Relaxed structures: I-42m Cu2CdSiTe4(110) on R-3m RbHoS2(10-14)

2 cells of Cu2CdSiTe4(110) on 3 of RbHoS2(10-14), with [1-10] along [20-2-1]; the film is strained by +3.0% and +2.4% in the plane and −2.0% along its normal. The learned potential PET-MAD placed the film on the substrate, for up to three pairs of terminations. DFT then relaxed up to 6 Å on each side of the interface, with the rest of the substrate held and the rest of the film rigid, and the same atoms of each slab alone.

The interface (12 Cd, 24 Cu, 21 Ho, 21 Rb, 42 S, 12 Si and 48 Te atoms), relaxed in r2SCAN+rVV10:
180
Lattice="0 8.9111 0 -12.0674 0 0 0 0 60.48" pbc="T T F"
S -10.054 0.568 7.135
S -6.032 0.568 7.135
S -2.009 0.568 7.135
Rb -12.062 6.814 7.089
Rb -8.039 6.814 7.089
Rb -4.017 6.814 7.089
Ho -8.045 2.296 7.574
Ho -4.023 2.296 7.574
Ho 0 2.296 7.574
S -10.055 4.207 7.562
S -6.033 4.207 7.562
S -2.01 4.207 7.562
S -8.044 2.391 10.217
S -4.022 2.391 10.217
S 0 2.391 10.217
Ho -10.057 4.304 10.324
Ho -6.034 4.304 10.324
Ho -2.012 4.304 10.324
Rb -10.054 8.681 10.316
Rb -6.032 8.681 10.316
Rb -2.009 8.681 10.316
S -8.045 6.141 10.536
S -4.023 6.141 10.536
S 0 6.141 10.536
S -10.056 4.248 13.108
S -6.034 4.248 13.108
S -2.011 4.248 13.108
Rb -8.045 1.648 13.336
Rb -4.022 1.648 13.336
Rb 0 1.648 13.336
Ho -8.045 6.104 13.336
Ho -4.022 6.104 13.336
Ho 0 6.104 13.336
S -10.056 7.959 13.563
S -6.034 7.959 13.563
S -2.011 7.959 13.563
S -8.045 6.064 16.081
S -4.022 6.064 16.081
S 0 6.064 16.081
Rb -10.056 3.464 16.308
Rb -6.034 3.464 16.308
Rb -2.011 3.464 16.308
Ho -10.056 7.919 16.308
Ho -6.034 7.919 16.308
Ho -2.011 7.919 16.308
S -8.045 0.863 16.536
S -4.022 0.863 16.536
S 0 0.863 16.536
S -10.056 7.88 19.054
S -6.034 7.88 19.054
S -2.011 7.88 19.054
Ho -8.045 0.824 19.281
Ho -4.022 0.824 19.281
Ho 0 0.824 19.281
Rb -8.045 5.28 19.281
Rb -4.022 5.28 19.281
Rb 0 5.28 19.281
S -10.056 2.679 19.509
S -6.034 2.679 19.509
S -2.011 2.679 19.509
S -8.05 0.784 22.043
S -4.027 0.777 22.055
S -0.003 0.783 22.053
Ho -10.055 2.594 22.246
Rb -10.061 7.132 22.174
Ho -6.024 2.613 22.254
Ho -2.036 2.606 22.269
Rb -6.025 7.142 22.314
S -8.041 4.495 22.367
S -0.022 4.499 22.384
Rb -2.029 7.159 22.385
S -4.02 4.505 22.465
S -10.051 2.689 25.013
S -6.095 2.658 24.965
S -1.986 2.669 24.99
Ho -12.027 4.509 24.975
Ho -8.046 4.579 24.972
Ho -4.112 4.493 25.147
S -10.077 6.28 25.194
Rb -8.026 0.113 25.431
S -6.043 6.292 25.504
Rb -12.064 0.12 25.584
S -2.01 6.272 25.661
Rb -4.059 0.154 25.841
Cu -2.209 5.407 27.666
Te -3.591 3.291 28.101
Te -9.856 7.677 28.14
Te -6.79 1.402 29.667
Te -7.011 5.338 29.737
Te -1.012 0.823 29.803
Cu -9.114 0.347 29.909
Te -1.008 5.813 29.893
Si -5.217 3.519 29.983
Si -11.353 7.827 30.067
Cd -11.93 3.294 30.427
Cd -5.839 7.766 30.43
Cu -8.225 1.126 31.993
Cu -2.289 1.185 32.015
Te -3.694 3.384 32.021
Cu -8.258 5.567 31.986
Cu -2.367 5.6 32.072
Te -9.703 7.76 32.057
Te -9.732 3.364 32.22
Te -3.701 7.852 32.26
Te -6.938 0.972 34.219
Te -0.905 1.357 34.222
Si -11.392 3.391 34.223
Cd -5.389 3.393 34.22
Te -0.904 5.427 34.219
Te -6.939 5.813 34.222
Cd -11.423 7.848 34.22
Si -5.359 7.846 34.223
Te -9.746 3.376 36.179
Te -3.712 7.831 36.179
Cu -8.401 1.15 36.34
Cu -2.373 1.153 36.341
Cu -8.406 5.609 36.341
Cu -2.368 5.605 36.34
Te -3.718 3.377 36.505
Te -9.752 7.832 36.505
Te -0.904 0.972 38.459
Te -6.939 1.357 38.462
Cd -11.423 3.393 38.46
Si -5.359 3.391 38.463
Te -6.938 5.427 38.459
Te -0.905 5.813 38.462
Si -11.392 7.846 38.463
Cd -5.389 7.848 38.46
Te -3.712 3.376 40.418
Te -9.746 7.831 40.418
Cu -2.368 1.15 40.58
Cu -8.406 1.153 40.581
Cu -8.401 5.605 40.58
Cu -2.373 5.609 40.581
Te -9.752 3.377 40.745
Te -3.718 7.832 40.745
Te -6.938 0.972 42.698
Te -0.905 1.357 42.702
Si -11.392 3.391 42.703
Cd -5.389 3.393 42.7
Te -0.904 5.427 42.698
Te -6.939 5.813 42.702
Cd -11.423 7.848 42.7
Si -5.359 7.846 42.703
Te -9.746 3.376 44.658
Te -3.712 7.831 44.658
Cu -8.401 1.15 44.819
Cu -2.373 1.153 44.821
Cu -8.406 5.609 44.821
Cu -2.368 5.605 44.819
Te -3.718 3.377 44.984
Te -9.752 7.832 44.984
Te -0.904 0.972 46.938
Te -6.939 1.357 46.942
Cd -11.423 3.393 46.939
Si -5.359 3.391 46.943
Te -6.938 5.427 46.938
Te -0.905 5.813 46.942
Si -11.392 7.846 46.943
Cd -5.389 7.848 46.939
Te -3.687 3.406 48.883
Te -9.72 7.861 48.883
Cu -2.449 1.133 49.021
Cu -8.482 5.588 49.021
Cu -8.276 1.211 49.179
Te -9.787 3.365 49.246
Cu -2.242 5.666 49.179
Te -3.754 7.82 49.246
Cd -5.813 3.157 50.69
Cd -11.846 7.613 50.69
Te -0.818 1.329 51.034
Te -6.851 5.785 51.034
Si -11.355 3.45 51.292
Si -5.321 7.905 51.292
Te -7.108 0.833 51.442
Te -1.074 5.289 51.442
Cu -2.526 0.399 52.499
Cu -8.559 4.854 52.499
Te -10.094 3.218 53.39
Te -4.061 7.673 53.39

The strained slab of I-42m Cu2CdSiTe4(110) alone (12 Cd, 24 Cu, 12 Si and 48 Te atoms), relaxed in r2SCAN+rVV10:
96
Lattice="0 8.9111 0 -12.0674 0 0 0 0 40.32" pbc="T T F"
Te -4.061 3.27 7.374
Te -9.955 8.012 7.419
Cu -2.522 4.904 8.225
Te -1.09 0.847 9.34
Te -6.826 1.357 9.322
Te -7.06 5.339 9.334
Cu -9.191 0.404 9.389
Si -11.326 7.952 9.425
Si -5.298 3.475 9.491
Te -0.793 5.792 9.652
Cd -11.828 3.179 10
Cd -5.822 7.73 10.006
Cu -8.261 1.08 11.54
Te -3.719 3.401 11.514
Te -9.766 7.778 11.509
Cu -2.288 1.215 11.574
Cu -8.295 5.601 11.562
Cu -2.407 5.617 11.658
Te -9.691 3.353 11.82
Te -3.691 7.873 11.824
Te -6.939 0.974 13.77
Te -0.906 1.359 13.774
Si -11.393 3.392 13.775
Cd -5.389 3.395 13.771
Te -0.905 5.429 13.77
Te -6.939 5.815 13.774
Si -5.359 7.848 13.775
Cd -11.423 7.85 13.771
Te -9.747 3.377 15.73
Te -3.713 7.833 15.73
Cu -8.402 1.151 15.891
Cu -2.373 1.155 15.893
Cu -8.407 5.611 15.893
Cu -2.368 5.607 15.891
Te -3.719 3.379 16.056
Te -9.752 7.834 16.056
Te -0.905 0.974 18.01
Te -6.939 1.359 18.014
Cd -11.423 3.395 18.011
Si -5.359 3.392 18.015
Te -6.939 5.429 18.01
Te -0.906 5.815 18.014
Si -11.393 7.848 18.015
Cd -5.389 7.85 18.011
Te -3.713 3.377 19.97
Te -9.747 7.833 19.97
Cu -8.407 1.155 20.133
Cu -2.368 1.151 20.131
Cu -8.402 5.607 20.131
Cu -2.373 5.611 20.133
Te -9.752 3.379 20.296
Te -3.719 7.834 20.296
Te -6.939 0.974 22.25
Te -0.906 1.359 22.254
Si -11.393 3.392 22.255
Cd -5.389 3.395 22.251
Te -0.905 5.429 22.25
Te -6.939 5.815 22.254
Si -5.359 7.848 22.255
Cd -11.423 7.85 22.251
Te -9.747 3.377 24.21
Te -3.713 7.833 24.21
Cu -8.402 1.151 24.371
Cu -2.373 1.155 24.373
Cu -8.407 5.611 24.373
Cu -2.368 5.607 24.371
Te -3.719 3.379 24.536
Te -9.752 7.834 24.536
Te -0.905 0.974 26.49
Te -6.939 1.359 26.494
Cd -11.423 3.395 26.491
Si -5.359 3.392 26.494
Te -6.939 5.429 26.49
Te -0.906 5.815 26.494
Si -11.393 7.848 26.494
Cd -5.389 7.85 26.491
Te -3.687 3.408 28.435
Te -9.721 7.863 28.435
Cu -2.449 1.135 28.573
Cu -8.483 5.59 28.573
Cu -8.276 1.213 28.731
Cu -2.242 5.668 28.731
Te -9.788 3.366 28.798
Te -3.754 7.822 28.798
Cd -5.813 3.159 30.242
Cd -11.847 7.615 30.242
Te -0.818 1.331 30.586
Te -6.852 5.786 30.586
Si -11.355 3.452 30.843
Si -5.321 7.907 30.843
Te -7.108 0.835 30.994
Te -1.075 5.29 30.994
Cu -2.526 0.4 32.051
Cu -8.56 4.856 32.051
Te -10.095 3.22 32.942
Te -4.061 7.675 32.942
